Relaxed structures: NiAl(110) on ZrN(110) (rock salt structure)

The metal film is strained to fit the substrate, and the learned potential PET-MAD placed it. DFT then relaxed the substrate's upper half and the film's two nearest planes, with the rest of the film rigid.

The interface (16 Al, 18 N, 16 Ni and 18 Zr atoms), relaxed in r2SCAN+rVV10:
68
Lattice="3.2365 4.5771 0 -6.4731 4.5771 0 0 0 27.5482" pbc="T T F"
Zr -1.617 2.29 5.529
Zr 1.619 2.29 5.529
N -4.854 4.578 5.5
N -1.617 4.578 5.5
N 1.619 4.578 5.5
Zr -1.617 6.867 5.529
Zr 0.001 0.001 6.931
Zr -3.235 4.578 6.931
Zr 0.001 4.578 6.931
N -3.236 2.29 6.994
N 0.001 2.29 6.994
N -3.236 6.867 6.994
Zr -1.618 2.289 8.633
Zr 1.618 2.289 8.633
N -4.855 4.577 8.634
N -1.618 4.577 8.634
N 1.618 4.577 8.634
Zr -1.618 6.866 8.633
N -3.236 2.288 10.237
Zr 0 0.001 10.309
N 0.015 2.285 10.269
Zr -3.237 4.584 10.283
Zr -0.003 4.568 10.285
N -3.25 6.868 10.266
Zr -1.617 2.285 11.889
N -4.867 4.587 11.92
N -1.62 4.578 11.874
N 1.615 4.569 11.911
Zr -1.615 6.876 11.882
Zr -4.855 6.862 11.976
N -3.237 2.295 13.362
N -0.046 2.269 13.404
Zr -3.202 4.515 13.418
Zr -0.043 4.652 13.421
N -3.177 6.873 13.41
Zr 3.217 4.566 13.519
Al -2.423 6.805 15.312
Ni -3.138 2.273 15.364
Al -0.578 2.328 15.355
Ni -1.499 4.571 15.833
Al 1.033 4.616 15.998
Al -3.958 4.498 16.073
Ni -6.299 4.561 16.061
Ni -4.719 6.834 16.074
Al -2.286 3.366 17.822
Al -0.643 5.747 17.802
Ni 0.103 3.426 17.923
Ni -1.443 1.127 18.021
Ni -4.728 3.404 18.046
Al -5.506 5.721 17.999
Ni -3.038 5.697 17.956
Al -3.907 7.975 17.977
Ni -3.087 2.27 19.982
Al -0.659 2.27 19.982
Ni -6.323 4.558 19.982
Al -3.896 4.558 19.982
Ni -1.468 4.558 19.982
Al 0.959 4.558 19.982
Ni -4.705 6.847 19.982
Al -2.277 6.847 19.982
Ni -1.468 1.125 22.003
Ni -4.705 3.414 22.003
Al -2.277 3.414 22.003
Ni 0.15 3.414 22.003
Al -5.514 5.702 22.003
Ni -3.087 5.703 22.003
Al -0.659 5.703 22.003
Al -3.896 7.991 22.003

The substrate's slab alone (18 N and 18 Zr atoms), relaxed in r2SCAN+rVV10:
36
Lattice="3.2365 4.5771 0 -6.4731 4.5771 0 0 0 27.5482" pbc="T T F"
Zr -1.617 2.29 5.529
Zr 1.619 2.29 5.529
N -4.854 4.578 5.5
N -1.617 4.578 5.5
N 1.619 4.578 5.5
Zr -1.617 6.867 5.529
Zr 0.001 0.001 6.931
Zr -3.235 4.578 6.931
Zr 0.001 4.578 6.931
N -3.236 2.29 6.994
N 0.001 2.29 6.994
N -3.236 6.867 6.994
Zr -1.618 2.289 8.633
Zr 1.618 2.289 8.633
N -4.855 4.577 8.634
N -1.618 4.577 8.634
N 1.618 4.577 8.634
Zr -1.618 6.866 8.633
N -3.236 2.289 10.249
N 0.001 2.289 10.249
N -3.236 6.866 10.249
Zr 0.001 0 10.292
Zr -3.236 4.577 10.292
Zr 0.001 4.577 10.292
N -4.855 4.577 11.918
N -1.618 4.577 11.918
N 1.618 4.577 11.918
Zr -1.618 2.288 11.965
Zr 1.618 2.288 11.965
Zr -1.618 6.865 11.965
Zr 0 0 13.375
N -3.236 2.289 13.401
N 0 2.289 13.401
Zr -3.236 4.577 13.375
Zr 0 4.577 13.375
N -3.236 6.866 13.401

The strained film alone (16 Al and 16 Ni atoms), relaxed in r2SCAN+rVV10:
32
Lattice="3.2365 4.5771 0 -6.4731 4.5771 0 0 0 27.5482" pbc="T T F"
Al -0.693 2.188 15.538
Al -3.93 4.477 15.538
Al 0.925 4.477 15.538
Al -2.312 6.765 15.538
Ni -1.503 4.476 15.751
Ni -4.739 6.765 15.751
Ni 0.116 6.765 15.751
Ni -3.121 9.053 15.751
Al -2.312 3.332 17.679
Ni 0.115 3.332 17.706
Al -5.549 5.621 17.679
Ni -3.121 5.621 17.706
Al -0.694 5.621 17.679
Ni 1.733 5.621 17.706
Al -3.93 7.909 17.679
Ni -1.503 7.909 17.706
Al -0.694 2.188 19.721
Al -3.931 4.477 19.721
Ni -1.503 4.477 19.721
Al 0.924 4.477 19.721
Ni -4.74 6.765 19.721
Al -2.312 6.765 19.721
Ni 0.115 6.765 19.721
Ni -3.121 9.054 19.721
Al -2.312 3.332 21.741
Ni 0.115 3.332 21.741
Al -5.549 5.621 21.741
Ni -3.121 5.621 21.741
Al -0.694 5.621 21.741
Ni 1.733 5.621 21.741
Al -3.931 7.909 21.741
Ni -1.503 7.909 21.741
